Relaxed crystal structures

Mg3RuO5 (Pmmm), relaxed in r2SCAN:
{"group": "Pmmm", "cell": {"a": 2.927, "b": 3.927, "c": 9.422}, "sites": [["Mg", "1a", 0, 0, 0], ["Mg", "2q", 0, 0, 0.2859], ["Ru", "1h", 0.5, 0.5, 0.5], ["O", "1d", 0.5, 0, 0.5], ["O", "2r", 0, 0.5, 0.3547], ["O", "2s", 0.5, 0, 0.1481]]}

Mg3RuO5 (C2/m), relaxed in r2SCAN:
{"group": "C2/m", "cell": {"a": 5.257, "b": 14.71, "c": 5.214, "beta": 111.05}, "sites": [["Ru", "4g", 0, 0.1034, 0], ["Mg", "4g", 0, 0.3063, 0], ["Mg", "2b", 0, 0.5, 0], ["Mg", "2c", 0, 0, 0.5], ["Mg", "4h", 0, 0.2023, 0.5], ["O", "4i", 0.2159, 0, 0.2175], ["O", "8j", 0.2347, 0.1, 0.7636], ["O", "8j", 0.2268, 0.2037, 0.2366]]}

Mg3RuO5 (C2/m), no spin, relaxed in r2SCAN:
{"group": "C2/m", "cell": {"a": 5.237, "b": 14.79, "c": 5.196, "beta": 110.93}, "sites": [["Ru", "4g", 0, 0.1056, 0], ["Mg", "4g", 0, 0.3061, 0], ["Mg", "2b", 0, 0.5, 0], ["Mg", "2c", 0, 0, 0.5], ["Mg", "4h", 0, 0.2025, 0.5], ["O", "4i", 0.1995, 0, 0.1983], ["O", "8j", 0.2358, 0.1009, 0.7615], ["O", "8j", 0.2306, 0.204, 0.2383]]}

Mg3RuO5 (C2/m), relaxed in r2SCAN:
{"group": "C2/m", "cell": {"a": 5.118, "b": 14.584, "c": 5.228, "beta": 109.56}, "sites": [["Ru", "4g", 0, 0.2954, 0], ["Mg", "4g", 0, 0.0969, 0], ["Mg", "2b", 0, 0.5, 0], ["Mg", "2c", 0, 0, 0.5], ["Mg", "4h", 0, 0.3913, 0.5], ["O", "4i", 0.2433, 0, 0.2592], ["O", "8j", 0.2706, 0.1006, 0.7699], ["O", "8j", 0.2447, 0.1973, 0.2229]]}

Mg3RuO5 (C2/c), relaxed in r2SCAN:
{"group": "C2/c", "cell": {"a": 5.229, "b": 14.358, "c": 5.831, "beta": 123.36}, "sites": [["Ru", "4e", 0, 0.0952, 0.75], ["Mg", "4e", 0, 0.305, 0.75], ["Mg", "4e", 0, 0.5012, 0.75], ["Mg", "4e", 0, 0.7041, 0.75], ["O", "4a", 0, 0, 0], ["O", "8f", -0.0108, 0.2006, 0.9756], ["O", "8f", 0.4626, 0.0993, 0.9807]]}

Mg3RuO5 (Cc), relaxed in r2SCAN:
{"group": "Cc", "cell": {"a": 5.238, "b": 14.353, "c": 5.83, "beta": 123.29}, "sites": [["Ru", "4a", 0, 0.0953, 0.75], ["Mg", "4a", -0.0127, 0.3052, 0.7453], ["Mg", "4a", 0.0008, 0.5012, 0.7507], ["Mg", "4a", 0.0045, 0.7038, 0.7546], ["O", "4a", 0.0006, 0.002, 0.9907], ["O", "4a", -0.0107, 0.2017, 0.9788], ["O", "4a", 0.0126, -0.1995, 0.0295], ["O", "4a", 0.464, 0.0992, 0.9811], ["O", "4a", 0.5376, -0.0991, 0.0189]]}

Mg3RuO5 (P21/m), relaxed in r2SCAN:
{"group": "P2_1/m", "cell": {"a": 5.05, "b": 3.006, "c": 46.63, "beta": 90.24}, "sites": [["Ru", "2e", 0.9349, 0.25, 0.0285], ["Ru", "2e", 0.4385, 0.75, 0.0718], ["Ru", "2e", 0.9453, 0.25, 0.1172], ["Ru", "2e", 0.4525, 0.75, 0.1617], ["Mg", "2e", 0.5855, 0.25, 0.2151], ["Mg", "2e", 0.0782, 0.75, 0.2109], ["Mg", "2e", 0.2477, 0.25, 0.2652], ["Mg", "2e", 0.7514, 0.75, 0.2655], ["Mg", "2e", 0.9163, 0.25, 0.3176], ["Mg", "2e", 0.4164, 0.75, 0.3174], ["Mg", "2e", 0.583, 0.25, 0.3696], ["Mg", "2e", 0.0832, 0.75, 0.3696], ["Mg", "2e", 0.2499, 0.25, 0.4218], ["Mg", "2e", 0.7499, 0.75, 0.4218], ["Mg", "2e", 0.9166, 0.25, 0.4739], ["Mg", "2e", 0.4166, 0.75, 0.4739], ["O", "2e", 0.1939, 0.25, -0.0041], ["O", "2e", 0.6254, 0.25, 0.0523], ["O", "2e", 0.1333, 0.75, 0.0464], ["O", "2e", 0.7607, 0.75, 0.0971], ["O", "2e", 0.2611, 0.25, 0.0918], ["O", "2e", 0.6296, 0.25, 0.1425], ["O", "2e", 0.1331, 0.75, 0.1374], ["O", "2e", 0.7258, 0.75, 0.1902], ["O", "2e", 0.2764, 0.25, 0.1869], ["O", "2e", 0.9201, 0.25, 0.2388], ["O", "2e", 0.4124, 0.75, 0.2397], ["O", "2e", 0.5837, 0.25, 0.2913], ["O", "2e", 0.0822, 0.75, 0.2915], ["O", "2e", 0.2499, 0.25, 0.3435], ["O", "2e", 0.7496, 0.75, 0.3436], ["O", "2e", 0.9165, 0.25, 0.3957], ["O", "2e", 0.4165, 0.75, 0.3957], ["O", "2e", 0.5832, 0.25, 0.4479], ["O", "2e", 0.0832, 0.75, 0.4479], ["O", "2e", 0.25, 0.25, 0.5]]}

Mg2RuO4 (Imma), relaxed in r2SCAN:
{"group": "Imma", "cell": {"a": 5.988, "b": 6.147, "c": 8.329}, "sites": [["Ru", "4a", 0, 0, 0], ["Mg", "4d", 0.25, 0.25, 0.75], ["Mg", "4e", 0, 0.25, 0.3645], ["O", "8h", 0, -0.0181, 0.2341], ["O", "8i", 0.2251, 0.25, -0.0005]]}

Mg3RuO5 (P-1), relaxed in r2SCAN:
{"group": "P-1", "cell": {"a": 5.988, "b": 7.884, "c": 8.465, "alpha": 74.37, "beta": 89.58, "gamma": 78.93}, "sites": [["Mg", "1b", 0, 0, 0.5], ["Mg", "1f", 0.5, 0, 0.5], ["Mg", "2i", 0.7493, 0.0002, 0.1261], ["Mg", "2i", 0.9024, 0.3918, 0.9019], ["Mg", "2i", 0.3977, 0.4091, 0.8978], ["Mg", "2i", 0.8982, 0.4073, 0.3981], ["Mg", "2i", 0.4021, 0.3905, 0.4025], ["Ru", "2i", 0.6985, 0.2059, 0.7055], ["Ru", "2i", 0.199, 0.2044, 0.1917], ["O", "2i", 0.9756, 0.0007, 0.7434], ["O", "2i", 0.525, 0.0008, 0.7434], ["O", "2i", 0.6947, 0.2114, 0.9312], ["O", "2i", 0.2003, 0.2111, 0.9627], ["O", "2i", 0.7005, 0.1995, 0.472], ["O", "2i", 0.1997, 0.199, 0.4285], ["O", "2i", 0.8801, 0.4097, 0.6429], ["O", "2i", 0.415, 0.4102, 0.6521], ["O", "2i", 0.3802, 0.4074, 0.1436], ["O", "2i", 0.9163, 0.4068, 0.1528]]}

Mg3RuO5 (Cmme), relaxed in r2SCAN:
{"group": "Cmme", "cell": {"a": 5.983, "b": 30.113, "c": 8.412}, "sites": [["Mg", "4f", 0.25, 0.25, 0.5], ["Mg", "4g", 0, 0.25, 0.1144], ["Mg", "8j", 0.25, 0.1491, 0], ["Mg", "8m", 0, 0.1486, 0.3798], ["Mg", "8j", 0.25, 0.0495, 0], ["Mg", "8k", 0.25, 0.0491, 0.5], ["Mg", "8m", 0, -0.0037, 0.75], ["Ru", "8m", 0, 0.1992, 0.7494], ["Ru", "8m", 0, 0.0975, 0.7438], ["O", "8n", 0.2269, 0.25, 0.7482], ["O", "8m", 0, 0.1956, 0.9828], ["O", "8m", 0, 0.2024, 0.5174], ["O", "16o", 0.2257, 0.1486, 0.7534], ["O", "8m", 0, 0.0956, 0.5154], ["O", "8m", 0, 0.0988, 0.9789], ["O", "16o", 0.2322, 0.0474, 0.7506], ["O", "4c", 0, 0, 0], ["O", "4d", 0, 0, 0.5]]}

Mg3RuO5 (Cm), relaxed in r2SCAN:
{"group": "Cm", "cell": {"a": 10.356, "b": 6.007, "c": 24.6, "beta": 98.14}, "sites": [["Ru", "2a", 0, 0, 0], ["Ru", "2a", 0.2102, 0, 0.1017], ["Ru", "2a", 0.4222, 0, 0.2026], ["Ru", "2a", 0.627, 0, 0.3077], ["Ru", "2a", 0.7884, 0, 0.3932], ["Ru", "2a", 0.1968, 0, 0.5989], ["Ru", "2a", 0.5992, 0, 0.7995], ["Ru", "2a", 0.7922, 0, 0.8975], ["Mg", "2a", -0.0049, 0, 0.4993], ["Mg", "2a", 0.3958, 0, 0.7008], ["Mg", "4b", 0.9603, 0.2501, 0.1013], ["Mg", "4b", 0.3674, 0.2514, 0.2991], ["Mg", "4b", 0.7452, 0.2448, 0.4987], ["Mg", "4b", 0.1518, 0.2474, 0.7015], ["Mg", "4b", 0.5441, 0.2512, 0.8992], ["Mg", "2a", 0.6838, 0, 0.0236], ["Mg", "2a", 0.3176, 0, 0.9765], ["Mg", "2a", 0.1001, 0, 0.2275], ["Mg", "2a", 0.736, 0, 0.179], ["Mg", "2a", 0.2777, 0, 0.8188], ["Mg", "2a", 0.9244, 0, 0.7742], ["Mg", "2a", 0.3058, 0, 0.4026], ["Mg", "4b", 0.0486, 0.2443, 0.4014], ["Mg", "2a", 0.6964, 0, 0.5994], ["Mg", "4b", 0.4476, 0.2481, 0.5993], ["O", "2a", 0.872, 0, 0.051], ["O", "2a", 0.1292, 0, 0.9498], ["O", "4b", 0.1044, 0.2249, 0.0508], ["O", "4b", 0.8959, 0.225, 0.9483], ["O", "2a", 0.353, 0, 0.0573], ["O", "2a", 0.6507, 0, 0.9425], ["O", "2a", 0.2886, 0, 0.2509], ["O", "2a", 0.5488, 0, 0.151], ["O", "4b", 0.5237, 0.2213, 0.2555], ["O", "4b", 0.3167, 0.2246, 0.1516], ["O", "2a", 0.7696, 0, 0.2589], ["O", "2a", 0.067, 0, 0.1457], ["O", "2a", 0.4654, 0, 0.849], ["O", "2a", 0.7339, 0, 0.7513], ["O", "4b", 0.692, 0.2379, 0.8499], ["O", "4b", 0.5076, 0.2249, 0.751], ["O", "2a", 0.9372, 0, 0.8556], ["O", "2a", 0.2452, 0, 0.7411], ["O", "2a", 0.6517, 0, 0.4456], ["O", "2a", 0.9473, 0, 0.3527], ["O", "4b", 0.8874, 0.2263, 0.4447], ["O", "4b", 0.709, 0.2643, 0.3511], ["O", "2a", 0.1495, 0, 0.45], ["O", "2a", 0.4603, 0, 0.3527], ["O", "2a", 0.0562, 0, 0.644], ["O", "2a", 0.3357, 0, 0.5518], ["O", "4b", 0.293, 0.2391, 0.6449], ["O", "4b", 0.1011, 0.2371, 0.5511], ["O", "2a", 0.5474, 0, 0.6483], ["O", "2a", 0.8464, 0, 0.5484]]}

Mg3RuO5 (C2/m), relaxed in r2SCAN:
{"group": "C2/m", "cell": {"a": 10.454, "b": 5.956, "c": 24.566, "beta": 97.87}, "sites": [["Mg", "2a", 0, 0, 0], ["Mg", "4i", 0.194, 0, 0.099], ["Ru", "8j", 0.951, 0.2615, 0.1011], ["Ru", "4i", 0.4066, 0, 0.1978], ["Mg", "4i", 0.6047, 0, 0.2969], ["Mg", "8j", 0.3513, 0.252, 0.2969], ["Ru", "4i", 0.8012, 0, 0.3993], ["Mg", "2c", 0, 0, 0.5], ["Mg", "4f", 0.25, 0.25, 0.5], ["Mg", "4i", 0.6732, 0, 0.0288], ["Mg", "4i", 0.0823, 0, 0.2265], ["Mg", "4i", 0.7399, 0, 0.1809], ["Mg", "4i", 0.3022, 0, 0.3994], ["Mg", "8j", 0.0509, 0.2514, 0.3995], ["O", "4i", 0.863, 0, 0.0558], ["O", "8j", 0.0884, 0.236, 0.0534], ["O", "4i", 0.3505, 0, 0.0538], ["O", "4i", 0.2708, 0, 0.247], ["O", "4i", 0.5543, 0, 0.1492], ["O", "8j", 0.4944, 0.2276, 0.2473], ["O", "8j", 0.3059, 0.2286, 0.1481], ["O", "4i", 0.756, 0, 0.258], ["O", "4i", 0.0377, 0, 0.1438], ["O", "4i", 0.6613, 0, 0.4469], ["O", "4i", 0.944, 0, 0.3543], ["O", "8j", 0.8948, 0.2353, 0.4473], ["O", "8j", 0.7068, 0.2382, 0.3537], ["O", "4i", 0.1506, 0, 0.4503], ["O", "4i", 0.4525, 0, 0.3506]]}

Mg3RuO5 (Cmc21), relaxed in r2SCAN:
{"group": "Cmc2_1", "cell": {"a": 2.892, "b": 9.815, "c": 12.551}, "sites": [["Mg", "4a", 0, -0.0099, 0], ["Ru", "4a", 0, 0.2569, 0.1151], ["Mg", "4a", 0, 0.2743, 0.3897], ["Mg", "4a", 0, 0.5125, 0.2663], ["O", "4a", 0, 0.1628, 0.2502], ["O", "4a", 0, 0.3713, 0.5579], ["O", "4a", 0, 0.3468, 0.9662], ["O", "4a", 0, 0.107, 0.6476], ["O", "4a", 0, 0.0841, 0.8598]]}

Mg3RuO5 (Cmcm), relaxed in r2SCAN:
{"group": "Cmcm", "cell": {"a": 2.932, "b": 9.788, "c": 12.555}, "sites": [["Ru", "4a", 0, 0, 0], ["Mg", "8f", 0, 0.2653, 0.1184], ["Mg", "4c", 0, 0.5266, 0.25], ["O", "4c", 0, 0.1636, 0.25], ["O", "8f", 0, 0.3634, 0.5392], ["O", "8f", 0, 0.0878, 0.6406]]}

Mg3RuO5 (Pmma), relaxed in r2SCAN:
{"group": "Pmma", "cell": {"a": 6.019, "b": 6.083, "c": 20.814}, "sites": [["Mg", "2a", 0, 0, 0], ["Mg", "2f", 0.75, 0.5, 0.0468], ["Mg", "2e", 0.75, 0, 0.1528], ["Mg", "4j", 0.0042, 0.5, 0.2018], ["Mg", "2e", 0.25, 0, 0.2494], ["Mg", "4i", 0.0196, 0, 0.3995], ["Mg", "4j", 0.0223, 0.5, 0.3976], ["Mg", "4k", 0.25, 0.2514, 0.5011], ["Ru", "4k", 0.25, 0.25, 0.1005], ["Ru", "4k", 0.75, 0.2492, 0.2987], ["O", "4k", 0.25, 0.2331, 0.0067], ["O", "4i", 0.0238, 0, 0.0995], ["O", "4j", 0.0236, 0.5, 0.1014], ["O", "4k", 0.25, 0.2654, 0.1941], ["O", "4k", 0.75, 0.2669, 0.2063], ["O", "4i", 0.5267, 0, 0.3016], ["O", "4j", 0.5333, 0.5, 0.3009], ["O", "4k", 0.25, 0.2493, 0.4042], ["O", "4k", 0.75, 0.2496, 0.3965], ["O", "2c", 0, 0, 0.5], ["O", "2d", 0, 0.5, 0.5]]}

Mg3RuO5 (Cmme), relaxed in r2SCAN+U:
{"group": "Cmme", "cell": {"a": 5.986, "b": 30.096, "c": 8.431}, "sites": [["Mg", "4f", 0.25, 0.25, 0.5], ["Mg", "4g", 0, 0.25, 0.1142], ["Mg", "8j", 0.25, 0.1491, 0], ["Mg", "8m", 0, 0.1485, 0.3804], ["Mg", "8j", 0.25, 0.0494, 0], ["Mg", "8k", 0.25, 0.0492, 0.5], ["Mg", "8m", 0, -0.0038, 0.7498], ["Ru", "8m", 0, 0.1992, 0.7494], ["Ru", "8m", 0, 0.0975, 0.7439], ["O", "8n", 0.2284, 0.25, 0.7474], ["O", "8m", 0, 0.1956, 0.9825], ["O", "8m", 0, 0.2024, 0.5178], ["O", "16o", 0.2271, 0.1486, 0.7541], ["O", "8m", 0, 0.0955, 0.5154], ["O", "8m", 0, 0.0987, 0.9785], ["O", "16o", 0.2323, 0.0474, 0.7506], ["O", "4c", 0, 0, 0], ["O", "4d", 0, 0, 0.5]]}

Mg3RuO5 (Imma), relaxed in r2SCAN:
{"group": "Imma", "cell": {"a": 5.987, "b": 30.189, "c": 8.402}, "sites": [["Mg", "4a", 0, 0, 0], ["Mg", "4b", 0, 0, 0.5], ["Mg", "4c", 0.25, 0.25, 0.25], ["Mg", "4e", 0, 0.25, 0.6354], ["Mg", "8g", 0.25, 0.0491, 0.25], ["Mg", "8g", 0.25, 0.55, 0.25], ["Mg", "8g", 0.25, 0.6494, 0.25], ["Mg", "8h", 0, 0.1485, 0.3701], ["Ru", "8h", 0, 0.098, 0.0065], ["Ru", "8h", 0, 0.1993, 0.0007], ["O", "8h", 0, 0.0007, 0.7428], ["O", "8h", 0, 0.0955, 0.2349], ["O", "8h", 0, 0.0992, 0.7714], ["O", "8h", 0, 0.1957, 0.7671], ["O", "8h", 0, 0.2025, 0.2329], ["O", "8i", 0.2268, 0.25, 0.0018], ["O", "16j", 0.2337, 0.0479, 0.0001], ["O", "16j", 0.2744, 0.1488, 0.5031]]}

Mg3RuO5 (Pmn21), relaxed in r2SCAN:
{"group": "Pmn2_1", "cell": {"a": 3.026, "b": 54.502, "c": 4.26}, "sites": [["Mg", "2a", 0, 0.0136, -0.0001], ["Mg", "2a", 0, 0.9593, -0.0001], ["Mg", "2a", 0, 0.0678, -0.0001], ["Mg", "2a", 0, 0.9051, -0.0001], ["Mg", "2a", 0, 0.1221, -0.0001], ["Mg", "2a", 0, 0.8508, -0.0001], ["Mg", "2a", 0, 0.1764, -0.0001], ["Mg", "2a", 0, 0.7966, -0.0001], ["Mg", "2a", 0, 0.2308, -0.0001], ["Mg", "2a", 0, 0.7427, 0], ["Mg", "2a", 0, 0.2857, 0.0019], ["Mg", "2a", 0, 0.6896, 0.0123], ["Ru", "2a", 0, 0.6521, 0.6373], ["Ru", "2a", 0, 0.3912, 0.6299], ["Ru", "2a", 0, 0.5653, 0.6303], ["Ru", "2a", 0, 0.4782, 0.6305], ["O", "2a", 0, 0.0136, 0.4999], ["O", "2a", 0, 0.9593, 0.4999], ["O", "2a", 0, 0.0678, 0.4999], ["O", "2a", 0, 0.905, 0.4999], ["O", "2a", 0, 0.1221, 0.4999], ["O", "2a", 0, 0.8508, 0.4999], ["O", "2a", 0, 0.1763, 0.4999], ["O", "2a", 0, 0.7965, 0.4999], ["O", "2a", 0, 0.2304, 0.4999], ["O", "2a", 0, 0.742, 0.4999], ["O", "2a", 0, 0.2842, 0.4991], ["O", "2a", 0, 0.688, 0.4792], ["O", "2a", 0, 0.335, 0.3992], ["O", "2a", 0, 0.363, 0.9103], ["O", "2a", 0, 0.6233, 0.899], ["O", "2a", 0, 0.593, 0.3463], ["O", "2a", 0, 0.419, 0.3477], ["O", "2a", 0, 0.4507, 0.9146], ["O", "2a", 0, 0.5377, 0.9148], ["O", "2a", 0, 0.5057, 0.3456]]}
